Relaxed structures: P-4m2 AlGaAs2(001) [zincblende (100)] on P4/nmm BiOBr(001)

2 cells of AlGaAs2(001) on 2 of BiOBr(001), with [110] along [110]; the film is strained by −1.8% and −1.8% in the plane and +1.7% along its normal. The learned potential PET-MAD placed the film on the substrate, for up to three pairs of terminations. DFT then relaxed up to 6 Å on each side of the interface, with the rest of the substrate held and the rest of the film rigid, and the same atoms of each slab alone.

The strained slab of P-4m2 AlGaAs2(001) [zincblende (100)] alone (8 Al, 16 As and 8 Ga atoms), relaxed in r2SCAN+rVV10:
32
Lattice="3.9257 3.9257 0 -3.9257 3.9257 0 0 0 33.6" pbc="T T F"
Ga 1.949 5.878 6.498
As 1.95 3.606 6.615
As -1.976 4.224 6.613
Al -0.013 3.915 8.143
Al 3.913 3.915 8.144
As -0.02 1.952 9.599
As -0.006 5.878 9.599
Ga 1.95 1.955 11.031
Ga 1.95 5.88 11.039
As -1.977 3.918 12.472
As 1.948 3.918 12.472
Al -0.014 3.918 13.913
Al 3.911 3.918 13.913
As -0.011 1.955 15.354
As -0.011 5.88 15.354
Ga 1.952 1.955 16.797
Ga 1.952 5.88 16.797
As -1.977 3.918 18.239
As 1.948 3.918 18.239
Al -0.014 3.918 19.68
Al 3.911 3.918 19.68
As -0.011 1.955 21.121
As -0.011 5.88 21.121
Ga 1.952 1.955 22.564
Ga 1.952 5.88 22.564
As -1.972 3.925 23.998
As 1.951 3.91 24
Al -0.011 3.919 25.462
Al 3.916 3.92 25.458
As -0.326 1.956 26.973
Ga 1.952 1.956 27.041
As 0.304 5.882 26.977
